Relaxed structures: Cc Ga2Se3(010) on P2/c InTaO4(110)

2 cells of Ga2Se3(010) on 2 of InTaO4(110), with [101] along [1-10]; the film is strained by −2.9% and −4.9% in the plane and +3.1% along its normal. The learned potential PET-MAD placed the film on the substrate, for up to three pairs of terminations. DFT then relaxed up to 6 Å on each side of the interface, with the rest of the substrate held and the rest of the film rigid, and the same atoms of each slab alone.

The interface (32 Ga, 20 In, 80 O, 48 Se and 20 Ta atoms), relaxed in r2SCAN+rVV10:
200
Lattice="-0.1122 7.5374 0 -10.3241 0 0 0 0 56" pbc="T T F"
O -8.974 1.103 6.917
O -3.812 1.103 6.917
O -8.515 4.595 6.974
O -3.353 4.595 6.974
Ta -8.996 2.865 7.639
Ta -3.834 2.865 7.639
In -8.726 6.629 7.555
In -3.564 6.629 7.555
O -5.554 3.23 8.058
O -0.392 3.23 8.058
O -6.874 7.229 8.187
O -1.712 7.229 8.187
O -8.117 2.599 9.264
O -2.955 2.599 9.264
O -9.749 6.267 9.363
O -4.587 6.267 9.363
Ta -6.271 7.185 9.922
Ta -1.109 7.185 9.922
In -6.273 3.436 9.986
In -1.111 3.436 9.986
O -5.437 1.384 10.168
O -0.275 1.384 10.168
O -7.209 5.309 10.194
O -2.047 5.309 10.194
O -7.823 0.034 10.967
O -2.661 0.034 10.967
O -9.64 3.963 11.035
O -4.478 3.963 11.035
In -8.837 1.865 11.247
In -3.675 1.865 11.247
Ta -8.861 5.675 11.229
Ta -3.699 5.675 11.229
O -5.333 6.632 11.766
O -0.171 6.632 11.766
O -7.071 2.865 11.931
O -1.909 2.865 11.931
O -8.115 5.548 12.959
O -2.953 5.548 12.959
O -9.806 1.784 13.117
O -4.644 1.784 13.117
Ta -6.284 2.767 13.649
Ta -1.122 2.767 13.649
In -6.34 6.556 13.633
In -1.178 6.556 13.633
O -5.534 4.492 13.841
O -0.372 4.492 13.841
O -7.225 0.878 13.874
O -2.063 0.878 13.874
O -7.925 3.117 14.711
O -2.763 3.117 14.711
O -9.728 7.04 14.744
O -4.566 7.04 14.744
Ta -8.865 1.229 14.936
Ta -3.703 1.229 14.936
In -8.921 4.977 14.953
In -3.759 4.977 14.953
O -5.344 2.212 15.468
O -0.181 2.212 15.468
O -7.147 5.985 15.626
O -1.985 5.985 15.626
O -8.115 1.113 16.668
O -2.953 1.113 16.668
O -9.918 4.886 16.826
O -4.756 4.886 16.826
In -6.34 2.121 17.342
In -1.178 2.121 17.342
Ta -6.397 5.87 17.359
Ta -1.234 5.87 17.359
O -5.534 0.058 17.551
O -0.372 0.058 17.551
O -7.337 3.981 17.584
O -2.175 3.981 17.584
O -8.037 6.22 18.421
O -2.875 6.22 18.421
O -9.728 2.606 18.453
O -4.566 2.606 18.453
Ta -8.977 4.332 18.645
Ta -3.816 4.332 18.645
In -8.921 0.543 18.662
In -3.759 0.543 18.662
O -5.456 5.315 19.178
O -0.294 5.315 19.178
O -7.147 1.551 19.336
O -1.985 1.551 19.336
O -8.188 4.241 20.359
O -3.051 4.232 20.368
O -4.758 0.449 20.544
O -9.924 0.452 20.538
Ta -6.395 1.403 21.06
Ta -1.244 1.413 21.067
In -6.414 5.229 21.073
In -1.273 5.207 21.069
O -5.652 3.134 21.247
O -0.47 3.129 21.223
O -7.443 7.058 21.298
O -2.276 7.053 21.311
O -8.039 1.779 22.088
O -2.892 1.786 22.086
O -9.842 5.704 22.181
O -4.668 5.718 22.191
In -3.872 3.647 22.307
In -8.984 3.651 22.273
Ta -9.087 7.443 22.365
Ta -3.904 7.451 22.405
O -0.33 0.826 22.944
O -5.489 0.817 22.96
O -2.059 4.464 23.055
O -7.208 4.566 23.076
O -9.894 3.56 24.107
O -8.395 7.435 24.072
O -3.168 7.431 24.085
O -4.723 3.704 24.184
Ta -1.183 4.142 24.678
Ta -6.409 4.166 24.734
In -1.182 0.376 24.831
In -6.492 0.589 24.817
O -7.119 2.564 25.23
O -1.179 5.868 25.298
O -2.029 2.509 25.44
O -7.021 5.824 25.654
Se -4.565 0.375 26.679
Se -9.584 0.58 26.779
Ga -3.319 2.447 26.799
Ga -8.474 5.965 26.82
Se -9.678 3.941 26.98
Se -4.568 4.449 26.959
Ga -0.573 0.491 28.832
Se -7.237 2.328 28.818
Se -2.122 6.105 28.787
Ga -5.684 0.456 28.87
Se -2.11 2.333 28.951
Ga -0.557 4.233 28.972
Ga -5.838 4.277 28.952
Se -7.349 6.152 29.03
Se -9.589 0.325 30.895
Se -4.524 0.639 30.895
Ga -8.48 2.472 30.921
Se -4.458 4.091 30.938
Ga -3.355 6.251 30.901
Se -9.768 4.394 31.023
Ga -0.697 0.573 32.889
Se -7.028 2.21 32.862
Se -1.959 2.516 32.872
Ga -5.915 4.342 32.889
Se -1.922 5.978 32.862
Se -7.177 6.284 32.872
Se -4.635 0.454 34.806
Se -9.854 4.223 34.806
Ga -8.321 2.349 34.933
Ga -3.157 2.348 34.874
Ga -8.375 6.116 34.874
Ga -3.215 6.118 34.933
Se -9.796 0.453 35
Se -4.69 4.221 35
Ga -5.859 0.576 36.918
Se -1.864 2.212 36.946
Se -7.122 2.517 36.935
Ga -0.753 4.345 36.918
Se -7.082 5.98 36.946
Se -2.016 6.286 36.935
Se -4.419 0.325 38.876
Se -9.674 0.631 38.886
Ga -3.306 2.458 38.903
Se -9.637 4.094 38.876
Se -4.568 4.4 38.886
Ga -8.524 6.226 38.903
Se -7.245 2.339 40.821
Se -2.139 6.107 40.821
Ga -5.711 0.465 40.947
Ga -0.548 0.463 40.888
Ga -5.766 4.232 40.888
Ga -0.605 4.234 40.947
Se -2.081 2.337 41.014
Se -7.299 6.106 41.014
Se -4.513 0.633 42.949
Ga -8.468 2.461 42.932
Se -9.731 4.401 42.949
Ga -3.362 6.229 42.932
Se -9.579 0.327 42.96
Se -4.473 4.096 42.96
Ga -0.679 0.586 44.931
Se -7.025 2.218 44.889
Se -1.984 2.498 44.893
Ga -5.897 4.354 44.931
Se -1.919 5.987 44.889
Se -7.202 6.266 44.893
Se -4.619 0.465 46.71
Se -9.837 4.234 46.71
Ga -8.353 2.353 46.947
Ga -3.247 6.121 46.947
Se -9.775 0.428 47.025
Ga -3.08 2.321 46.962
Se -4.669 4.197 47.025
Ga -8.298 6.09 46.962
Ga -6.194 0.457 48.517
Ga -1.088 4.226 48.517
Se -7.131 2.51 48.969
Se -2.025 6.279 48.969
Se -2.028 2.221 49.098
Se -7.246 5.99 49.098

The strained slab of Cc Ga2Se3(010) alone (32 Ga and 48 Se atoms), relaxed in r2SCAN+rVV10:
80
Lattice="-0.1122 7.5374 0 -10.3241 0 0 0 0 35.84" pbc="T T F"
Se -4.565 0.321 6.728
Se -9.783 4.09 6.728
Se -9.682 0.636 6.853
Se -4.576 4.405 6.853
Ga -3.641 2.342 7.285
Ga -8.859 6.111 7.284
Se -7.225 2.314 8.803
Se -2.119 6.083 8.803
Ga -5.626 0.448 8.866
Ga -0.581 0.469 8.88
Ga -5.8 4.238 8.88
Ga -0.52 4.216 8.866
Se -2.061 2.358 9.094
Se -7.279 6.127 9.094
Se -9.574 0.329 10.932
Se -4.521 0.625 10.931
Ga -8.448 2.469 10.908
Se -4.468 4.098 10.932
Se -9.739 4.394 10.931
Ga -3.342 6.238 10.908
Ga -0.69 0.574 12.898
Se -7.02 2.21 12.872
Se -1.951 2.516 12.882
Ga -5.908 4.343 12.898
Se -1.915 5.979 12.872
Se -7.169 6.285 12.882
Se -4.628 0.455 14.816
Se -9.846 4.224 14.816
Ga -3.149 2.348 14.883
Ga -8.313 2.35 14.943
Ga -8.367 6.117 14.883
Ga -3.207 6.119 14.943
Se -9.788 0.453 15.01
Se -4.682 4.222 15.01
Ga -5.851 0.577 16.928
Se -7.114 2.518 16.945
Ga -0.745 4.346 16.928
Se -2.008 6.286 16.945
Se -1.856 2.212 16.955
Se -7.074 5.981 16.955
Se -4.411 0.326 18.886
Se -9.666 0.632 18.896
Ga -3.299 2.458 18.912
Se -9.63 4.095 18.886
Se -4.56 4.401 18.896
Ga -8.517 6.227 18.912
Se -7.237 2.339 20.83
Se -2.131 6.108 20.83
Ga -0.54 0.464 20.898
Ga -5.758 4.233 20.898
Ga -5.704 0.466 20.957
Se -2.073 2.337 21.024
Ga -0.598 4.234 20.957
Se -7.291 6.106 21.024
Ga -8.46 2.461 22.942
Ga -3.354 6.23 22.942
Se -9.571 0.328 22.97
Se -4.505 0.633 22.959
Se -4.465 4.097 22.97
Se -9.723 4.402 22.959
Ga -0.671 0.586 24.94
Se -7.018 2.219 24.898
Se -1.976 2.498 24.902
Ga -5.889 4.355 24.94
Se -1.911 5.988 24.898
Se -7.194 6.267 24.902
Se -4.611 0.466 26.719
Se -9.829 4.234 26.719
Se -9.767 0.429 27.035
Ga -3.072 2.322 26.972
Ga -8.345 2.353 26.956
Se -4.661 4.198 27.035
Ga -8.29 6.091 26.972
Ga -3.239 6.122 26.956
Ga -6.186 0.458 28.527
Ga -1.08 4.226 28.527
Se -7.123 2.511 28.979
Se -2.018 6.28 28.979
Se -2.02 2.222 29.107
Se -7.239 5.991 29.107
